Relaxed structures: amorphous Ge50Sb13Ga6S31

A learned potential made each cell by melting and quenching, and DFT then relaxed it at 0 K.

A cell of the glass, with its volume free (Ga6Ge48S30Sb12), relaxed in r2SCAN+rVV10:
96
Lattice="13.3384 0 0 0 13.3384 0 0 0 13.3384" pbc="T T T"
Ge 5.85 8.626 0.107
Ge 9.175 6.858 0.24
Ge 0.282 8.155 0.172
S 2.518 2.668 0.28
Ge 12.625 1.449 0.351
Ge 4.9 6.374 0.462
Ge 2.295 6.624 0.709
Ge 8.126 2.473 0.772
S 1.493 12.572 0.848
Ge 12.847 11.507 1.007
S 11.225 13.026 0.965
S 4.501 10.175 1.059
Sb 8.209 9.099 1.294
Ge 8.445 4.927 1.424
S 4.714 0.106 1.717
S 5.997 3.004 2.154
S 8.103 12.45 2.181
Ge 13.147 9.392 2.254
Ge 6.17 5.343 2.408
S 12.929 2.535 2.549
Ge 1.893 3.181 2.613
Ga 2.711 12.823 2.702
Sb 12.03 5.716 2.973
Sb 10.878 8.373 3.171
Ge 6.13 12.342 3.217
Sb 2.658 6.747 3.384
Ge 9.557 4.85 3.615
Ge 5.129 10.009 3.691
S 9.523 2.482 3.831
Ge 1.609 9.165 3.927
S 2.323 1.29 4.076
Ga 7.113 2.348 4.061
S 2.986 11.031 4.137
S 12.939 12.196 4.217
Ga 13.307 1.082 4.335
Ge 5.133 5.385 4.791
S 6.185 0.473 4.923
Ge 0.503 6.06 4.922
S 6.704 7.213 5.239
Ga 8.27 5.525 5.61
Ge 11.413 9.198 5.644
Sb 9.106 12.682 5.675
S 6.817 3.737 5.837
Ge 0.335 8.341 5.904
Ge 11.53 11.645 5.885
S 12.514 2.036 6.221
Sb 10.055 2.078 6.335
S 5.374 10.354 6.309
Sb 1.819 4.512 6.769
S 3.189 6.631 6.752
Ge 2.155 13.029 7.141
Ga 6.231 8.394 7.228
Sb 10.241 5.644 7.309
Ge 10.264 8.271 7.589
Ge 3.609 10.942 7.652
S 4.243 0.679 7.997
Ge 8.592 11.764 8.156
Ge 0.86 7.924 8.271
Ge 8.218 9.322 8.318
Ge 12.281 11.72 8.283
S 5.105 4.096 8.467
Ge 4.387 7.466 8.573
Ge 0.506 5.524 8.898
Ge 2.754 9.167 9.101
S 0.785 12.642 9.136
Sb 12.154 9.17 9.271
Ge 4.912 12.245 9.342
S 10.417 12.365 9.455
S 11.833 2.21 9.648
Ga 4.353 2.321 9.584
S 7.155 12.756 9.594
Ge 9.527 5.119 9.847
S 2.091 2.613 10.004
Ge 4.468 5.553 10.018
S 8.423 3.046 10.09
Ge 11.908 4.409 10.097
Ge 2.167 4.824 10.616
Ge 8.012 9.011 10.747
S 11.156 7.411 10.759
Ge 10.131 1.538 11.063
S 5.764 9.237 11.235
Ge 8.209 6.626 11.326
Ge 3.574 12.49 11.446
S 5.387 1.691 11.492
Sb 2.722 9.934 11.623
Ge 6.059 5.476 11.811
Ge 1.63 0.987 11.87
Sb 13.234 10.284 11.907
Ge 6.972 3.207 11.961
Ge 12.315 4.593 12.496
Sb 9.337 10.54 12.483
Ge 1.421 4.568 12.975
Ge 11.566 6.885 12.965
S 10.805 2.987 13.134
Ge 5.282 12.06 13.211
Ge 7.778 12.801 13.173

A cell of the glass, with its volume free (Ga6Ge51S31Sb14), relaxed in r2SCAN+rVV10:
102
Lattice="13.501 0 0 0 13.501 0 0 0 13.501" pbc="T T T"
S 13.469 4.762 0.07
S 6.198 12.53 0.496
S 9.332 0.368 0.625
Sb 2.455 5.422 0.663
Ge 8.94 11.525 0.795
Ge 7.76 7.243 0.922
S 12.462 8.107 0.869
S 1.154 12.912 0.852
Ge 9.358 4.122 1.1
S 5.864 6.068 1.132
S 11.438 11.405 1.24
Ge 12.526 0.054 1.412
Ge 2.688 2.71 1.425
Sb 6.905 2.997 1.625
Ga 4.738 9.022 1.762
S 9.44 6.193 2.026
S 7.066 9.074 2.038
Ga 13.068 4.302 2.334
S 0.732 2.347 2.466
S 10.975 3.263 2.501
S 4.03 11.15 2.47
S 4.133 1.598 2.75
S 3.69 7.404 3.025
S 0.612 9.758 3.165
S 7.809 12.387 3.541
Ga 1.615 7.773 3.814
Ge 7.835 1.155 3.888
S 0.427 5.762 3.917
S 10.436 8.864 3.864
Ga 5.699 11.663 3.954
Sb 6.735 6.3 4.185
Ge 11.981 0.776 4.308
S 10.951 12.127 4.372
S 1.305 12.882 4.421
Ga 12.226 10.142 4.514
Ge 2.413 10.841 4.468
Ga 2.961 0.897 4.57
Ge 9.824 3.768 4.643
Sb 4.423 4.567 4.836
S 9.786 1.456 5.226
Ge 6.695 9.915 5.377
Ge 12.151 6.355 5.584
Ge 9.19 9.477 5.609
S 4.757 13.144 5.58
S 11.751 4.081 5.884
S 5.794 7.842 5.879
S 8.644 6.103 6.02
Ge 6.603 0.968 6.079
S 2.441 2.511 6.066
S 1.993 7.925 6.084
Ge 3.765 6.662 6.415
Ge 9.851 11.714 6.422
Ge 12.834 0.556 6.713
S 13.045 10.037 6.658
Ge 5.739 3.24 6.808
Ge 7.594 4.721 7.514
Ge 9.352 7.846 7.484
Ge 12.035 11.857 7.496
Ge 7.856 12.748 7.613
Ge 1.486 1.316 7.726
Ge 6.406 10.682 7.682
Sb 3.718 10.789 7.692
Sb 13.442 6.308 8.101
Sb 11.446 2.026 8.536
Ge 9.623 3.959 8.706
Ge 4.017 6.687 8.828
Ge 7.378 8.641 8.794
S 4.906 3.096 8.926
Ge 10.862 6.216 8.859
Ge 6.412 6.366 8.996
Ge 2.768 13.001 8.982
Sb 0.626 3.345 9.314
Ge 3.162 4.493 9.57
Ge 3.423 8.977 9.643
Sb 0.704 8.745 9.763
Ge 12.209 11.96 9.875
Ge 8.452 13.019 10.073
Ge 10.743 0.369 10.482
Ge 0.978 12.546 10.668
Ge 8.481 3.438 10.785
Sb 4.479 0.453 10.903
Ge 7.119 1.339 11.002
Ge 10.706 7.18 11.13
Ge 7.271 9.225 11.135
Sb 10.954 9.933 11.058
Ge 7.163 5.436 11.162
Sb 0.521 1.528 11.59
S 1.142 7.084 11.557
Ge 4.853 9.709 11.592
Ge 8.633 11.137 11.728
Ge 3.602 4.356 12.014
Ge 8.412 7.291 12.092
Sb 10.623 3.711 12.302
Ge 2.97 2.053 12.49
Ge 12.697 6.768 12.617
Ge 4.376 11.96 12.638
Ge 11.327 1.119 12.785
Sb 1.541 11.019 12.828
Ge 5.876 4.444 12.99
S 3.981 8.428 13.222
Ge 12.495 10.086 13.242
Ge 7.249 0.939 13.441

A cell of the glass, with its volume free (Ga6Ge49S31Sb12), relaxed in r2SCAN+rVV10:
98
Lattice="13.3516 0 0 0 13.3516 0 0 0 13.3516" pbc="T T T"
Ge 2.839 8.672 0.184
Ga 5.599 1.117 0.289
S 8.852 2.33 0.331
Ge 1.884 2.811 0.321
Ge 9.238 11.807 0.449
Ge 6.866 7.776 0.59
Ge 2.374 11.941 0.916
Ge 0.084 13.104 0.894
Ge 7.766 0.338 1.081
Ge 1.101 5.017 1.278
S 13.125 1.965 1.392
S 5.463 3.16 1.509
Ge 7.61 3.974 1.489
S 4.146 13.225 1.467
Ge 8.246 9.803 1.619
Ge 11.144 12.772 1.715
Ge 12.061 5.343 1.794
Sb 12.289 7.967 2.342
Ge 2.828 9.878 2.329
S 6.575 11.045 2.535
Sb 5.92 6.98 2.989
S 2.673 2.631 3.067
S 8.066 0.816 3.263
Ge 10.317 1.238 3.273
Ge 10.859 3.752 3.281
Sb 2.607 5.941 3.257
S 11.529 11.196 3.277
Ge 5.116 9.566 3.377
Ge 1.351 8.29 3.48
Ge 4.855 1.826 3.587
S 8.393 6.858 3.578
Ge 8.552 4.574 3.737
Ge 9.639 9.842 3.787
S 1.105 13.074 4.19
Ge 1.01 1.965 4.42
Ge 11.348 8.399 4.743
Ge 12.523 3.663 5.097
S 5.235 3.919 5.153
Ge 12.58 12.316 5.225
Ge 1.248 5.049 5.371
Ge 10.818 0.618 5.647
Sb 8.127 10.693 5.781
Ge 7.425 4.062 5.911
Ge 1.316 8.973 5.864
Ge 4.915 9.853 5.871
S 2.779 10.656 6.055
Ge 12.528 10.042 6.212
S 8.106 1.939 6.322
Sb 10.38 6.548 6.287
S 1.927 2.99 6.402
S 5.02 7.611 6.391
Ga 4.185 2.807 6.85
S 4.659 0.647 7.025
Ge 11.835 2.332 7.084
Ge 9.504 12.531 7.193
Ge 9.206 8.749 7.346
Sb 1.649 6.705 7.391
S 0.889 12.842 7.893
Ge 12.346 6.705 8.092
Ge 5.43 10.466 8.288
Ge 7.815 0.868 8.379
Ge 10.219 3.719 8.446
Sb 11.119 10.298 8.474
Ga 3.048 13.315 8.464
Sb 7.728 4.868 8.569
Ge 5.381 8.041 8.597
S 4.24 4.151 8.75
Ge 7.767 7.561 8.942
S 7.442 11.166 8.923
Ge 12.633 0.742 8.972
Ge 1.83 4.529 9.027
S 11.882 4.936 9.473
Sb 1.944 9.722 9.519
S 4.104 11.659 9.627
Ge 12.761 8.51 9.771
Ge 0.896 2.415 9.896
S 9.605 2.043 10.007
Ge 3.733 7.795 10.341
S 2.762 1.196 10.512
Ga 4.301 2.907 10.706
S 8.484 8.211 10.975
Ge 2.424 5.847 11.066
Ga 7.696 10.387 11.073
S 6.041 1.482 11.37
S 7.399 4.929 11.404
Ga 8.024 2.763 11.533
S 9.466 11.756 11.611
S 0.264 3.41 11.846
S 13.033 13.183 12.017
S 3.824 4.487 12.256
Sb 1.333 10.416 12.254
S 5.831 10.686 12.316
Sb 12.171 8.097 12.374
Ge 5.034 8.572 12.377
Ge 11.946 1.898 12.58
Sb 10.939 5.422 12.71
Ge 1.21 6.85 12.972
Ge 8.323 5.856 13.317

A cell of the glass, with its volume free (Ga6Ge51S31Sb14), relaxed in r2SCAN+rVV10:
102
Lattice="13.6679 0 0 0 13.6679 0 0 0 13.6679" pbc="T T T"
Ge 0.735 8.276 0.209
Ge 1.409 10.643 0.355
S 12.434 13.154 0.372
S 3.399 0.712 0.508
Ge 3.182 5.69 0.462
Ge 6.586 6.886 0.739
Ge 3.827 10.351 0.815
Sb 12.496 5.194 1.078
Ge 5.317 4.638 1.192
Ge 4.349 7.868 1.189
Ge 11.215 9.511 1.367
Ge 10.801 1.122 1.456
Ge 1.122 1.474 1.628
Ge 8.803 10.062 1.801
Ge 1.326 5.308 1.996
Sb 13.082 11.412 2.08
Ge 9.211 3.538 2.503
Ge 7.956 7.869 2.499
Ge 7.954 12.365 2.602
Ga 3.751 13.389 2.602
Ge 0.74 7.56 2.675
S 4.607 11.241 2.707
S 12.521 1.649 3.047
Sb 11.715 7.382 2.987
Ge 11.652 3.712 3.132
S 10.237 12.718 3.17
S 1.555 13.494 3.169
Sb 2.383 3.376 3.405
Ge 9.178 5.94 3.448
S 5.221 1.055 3.627
Ge 4.583 4.955 3.605
Ge 4.252 7.502 3.626
S 8.288 2.085 4.106
Sb 6.466 8.614 4.598
Ge 2.074 8.134 4.665
S 7.643 12.141 4.969
Ge 9.522 0.08 5.123
S 12.31 4.589 5.119
Ge 7.564 6.324 5.3
Ge 0.803 4.1 5.369
Ga 5.775 13.434 5.364
S 12.528 10.34 5.512
Sb 1.326 10.594 5.519
Ge 5.872 4.622 5.675
Ge 12.089 12.675 5.833
Ga 7.568 2.913 6.142
Ge 1.855 6.184 6.18
S 4.127 12.143 6.302
S 3.431 2.39 6.429
S 10.551 7.619 6.798
S 0.514 0.166 6.993
Ge 4.2 5.926 7.045
Ge 1.255 2.362 7.073
S 6.603 1.029 7.185
S 9.538 3.21 7.198
Ge 8.646 6.619 7.404
S 4.29 8.214 7.44
Sb 6.19 9.869 7.5
S 0.657 6.646 8.002
S 8.979 12.19 8.056
Ge 4.593 1.55 8.165
Ge 1.108 10.211 8.183
Ge 11.256 12.25 8.243
Ge 3.861 12.878 8.428
Ge 1.476 12.586 8.682
Ge 9.114 4.712 8.799
Ge 11.132 8.024 8.916
Ge 7.612 8.188 8.915
Ge 12.405 10.112 8.924
S 1.004 2.783 9.223
S 3.801 5.155 9.192
Ga 1.413 5.001 9.367
Ge 5.075 3.247 9.914
S 9.388 9.119 9.948
Ga 8.42 13.253 9.943
Sb 11.381 5.528 10.036
Ge 2.566 9.37 10.034
Sb 4.822 10.922 10.03
S 9.7 1.522 10.062
Sb 12.043 0.455 10.179
Ge 7.194 4.49 10.374
S 6.383 0.552 10.46
Sb 6.049 6.937 10.691
S 1.129 13.154 10.862
S 0.664 5.588 11.404
Ge 12.635 10.24 11.358
Ge 1.307 10.94 11.602
S 3.807 2.869 11.721
Ge 9.123 12.107 11.978
Sb 2.437 7.123 12.093
Ge 11.551 12.302 12.072
Ga 9.395 2.153 12.238
S 7.82 3.814 12.437
Ge 7.979 7.509 12.38
Ge 6.239 0.219 12.671
Sb 10.446 6.315 12.663
Ge 5.314 11.442 12.7
Ge 12.05 8.481 12.973
Sb 7.718 10.123 13.028
S 11.38 2.511 13.183
S 8.45 0.211 13.387
Ge 5.032 2.244 13.567

A cell of the glass, with its volume free (Ga6Ge49S31Sb12), relaxed in r2SCAN+rVV10:
98
Lattice="13.3861 0 0 0 13.3861 0 0 0 13.3861" pbc="T T T"
S 0.734 5.293 0.252
S 2.885 12.395 0.34
Ge 1.109 0.383 0.483
Ge 9.211 8.6 0.512
Ge 9.851 2.34 0.723
Ge 7.654 10.498 0.805
S 13.302 8.815 0.996
S 4.593 4.588 1.161
Ge 8.283 6.43 1.229
Ge 4.21 0.768 1.282
Ga 2.32 3.954 1.319
Ga 4.809 6.892 1.357
Ge 9.409 12.037 1.635
S 7.816 2.183 1.744
Ge 3.52 9.919 1.695
Ge 11.226 8.929 1.899
S 0.19 0.475 2.512
Sb 11.526 3.294 2.545
S 6.674 7.216 2.616
Ge 5.934 10.043 2.57
S 5.255 12.396 2.644
Ga 0.93 7.931 2.808
S 11.027 10.982 2.792
S 3.226 7.727 2.891
Ge 9.669 5.251 2.973
Sb 8.404 0.448 3.378
S 2.261 3.68 3.515
Ge 11.215 7.089 3.573
Ge 3.919 2.05 3.734
S 13.261 6.162 3.652
Ge 2.496 11.224 3.65
Ge 2.039 0.288 3.903
S 0.583 9.811 4.237
Ge 10.544 1.663 4.466
S 7.412 10.859 4.564
S 6.165 4.6 4.838
Ge 6.145 12.889 4.801
Ge 8.333 4.944 5.074
Sb 11.807 12.987 5.616
S 3.523 10.903 5.682
Ge 10.729 7.649 5.901
Ge 0.748 0.802 6.018
S 10.403 9.859 6.025
Sb 2.031 8.966 6.071
Ge 9.304 2.935 6.172
Sb 0.273 3.444 6.275
S 3.944 2.179 6.356
Ga 8.198 9.993 6.514
S 7.555 1.611 6.587
Ga 5.972 3.249 6.636
Ge 8.799 6.491 6.941
S 12.666 7.037 6.881
S 7.087 8.047 7.102
S 3.3 5.801 7.246
Ge 2.626 3.656 7.476
Ge 0.378 10.103 7.84
Ge 11.208 0.454 8.092
S 8.063 11.642 8.109
Sb 1.373 12.631 8.245
Ge 10.299 2.727 8.422
Ge 12.469 3.874 8.634
S 6.234 4.239 8.702
Ge 11.881 6.258 8.923
S 5.687 0.419 8.954
Ge 4.779 5.965 8.952
Sb 11.316 9.617 8.96
S 4.438 10.485 9.113
Ge 9.457 5.44 9.157
Ge 10.119 12.014 9.218
S 1.595 8.621 9.338
Ge 6.081 8.179 9.42
Ga 6.27 11.711 9.665
Ge 13.034 0.538 9.825
Ge 2.712 2.901 9.845
Sb 8.354 2.04 10.197
Ge 3.066 11.985 10.187
Ge 0.346 2.828 10.421
Ge 4.177 0.923 10.524
Ge 0.003 7.33 10.583
S 7.928 6.785 10.689
Ge 3.595 4.956 10.877
Ge 1.748 10.062 11.187
Sb 9.253 8.945 11.276
Ge 9.104 12.985 11.255
Sb 12.47 9.654 11.651
Ge 7.521 11.091 11.73
S 11.223 5.033 11.917
Ge 1.865 6.405 11.971
Ge 9.432 3.654 12.066
Sb 12.678 12.733 12.259
Ge 5.348 4.124 12.413
Sb 5.865 1.454 12.529
Ge 7.606 5.245 12.525
Ge 12.806 3.431 12.714
S 4.972 7.966 12.73
Ge 2.751 8.601 12.961
S 2.245 2.226 13.213
Ge 10.385 0.089 13.275

A cell of the glass, with its volume free (Ga6Ge51S31Sb14), relaxed in r2SCAN+rVV10:
102
Lattice="13.5317 0 0 0 13.5317 0 0 0 13.5317" pbc="T T T"
Ge 9.796 1.145 0.044
Ge 9.025 4.808 0.21
Ge 3.169 6.89 0.31
Sb 5.846 7.003 0.542
S 11.542 13.387 0.561
Ge 1.17 3.593 0.883
Ge 7.587 0.497 1.013
Ge 5.962 2.397 1
Ge 10.678 3.225 0.977
Ge 7.087 9.39 1.04
Sb 1.609 1.007 1.196
Ge 9.286 8.435 1.588
Ge 0.554 11.538 1.845
Sb 6.958 4.687 2.033
S 10.541 10.299 1.976
S 11.9 6.004 2.15
Sb 3.389 11.283 2.179
Ge 3.909 1.827 2.284
Ge 1.894 7.137 2.508
Ge 1.419 4.736 2.992
Ge 0.2 9.078 3.025
Ge 9.899 6.737 3.301
Ge 7.119 0.103 3.41
Ge 6.806 9.728 3.44
Ge 4.657 13.325 3.357
Sb 11.061 2.603 3.587
Ge 12.685 4.707 3.871
Ge 3.705 7.442 4.121
Ge 4.483 9.766 4.104
Ge 10.256 11.104 4.079
S 11.846 12.677 4.126
Ge 5.169 5.426 4.191
Sb 3.359 3.453 4.279
Ge 11.786 7.93 4.355
Sb 8.874 4.229 4.456
Ge 7.895 11.627 4.482
S 7.512 7.92 4.644
S 1.142 9.988 4.959
S 1.543 0.349 5.105
Ge 7.633 1.761 5.211
Ga 0.08 11.908 5.31
Ge 3.749 13.336 5.596
S 10.786 9.59 5.705
Sb 12.635 6.097 6.147
S 2.678 7.313 6.142
Ge 4.278 11.026 6.24
S 5.882 5.329 6.417
Ga 8.705 8.636 6.413
Sb 5.246 1.848 6.6
S 12.669 2.428 6.741
Ge 10.141 5.285 6.74
Ge 6.669 11.647 6.683
Ge 9.196 0.947 7.102
S 9.904 12.34 7.099
Ga 0.608 0.833 7.21
S 2.222 3.974 7.271
Ga 3.744 5.658 7.252
S 0.063 12.146 7.622
S 9.085 6.954 7.808
Ge 6.964 0.244 7.921
S 7.529 9.97 7.99
Ge 0.957 8.782 8.187
Ge 3.41 9.717 8.16
Ge 11.071 2.053 8.391
S 10.061 4.088 8.598
S 2.353 0.932 8.737
Ge 5.669 8.602 8.745
S 11.056 9.665 8.732
Ga 11.476 11.898 8.673
Ge 6.409 6.112 9
Ge 2.907 3.108 9.205
S 3.993 6.076 9.493
Sb 5.581 3.078 9.835
S 3.616 11.43 9.839
Ge 1.324 6.759 9.896
S 0.638 9.904 10.29
S 12.342 6.859 10.414
Ge 1.584 12.863 10.465
S 11.75 13.173 10.522
Sb 6.628 0.375 10.612
Ge 12.088 9.167 10.571
Ge 1.479 4.392 10.777
Sb 9.23 1.759 11.041
S 5.789 9.18 11.019
S 13.139 3.151 11.155
S 8.844 7.701 11.331
Ge 6.749 6.889 11.47
Ge 3.687 10.048 11.703
S 8.231 4.009 11.788
Ge 1.998 8.055 11.962
S 11.009 9.983 12.3
Sb 4.497 2.691 12.407
Ga 12.14 11.958 12.414
Ge 2.965 0.363 12.485
Ge 12.266 6.464 12.698
Ge 2.751 4.611 12.908
Sb 6.992 11.901 13.025
S 0.78 11.437 13.068
Ge 12.644 4.045 13.2
Ge 9.913 7.08 13.2
Ge 4.345 11.892 13.28
S 0.172 8.058 13.393
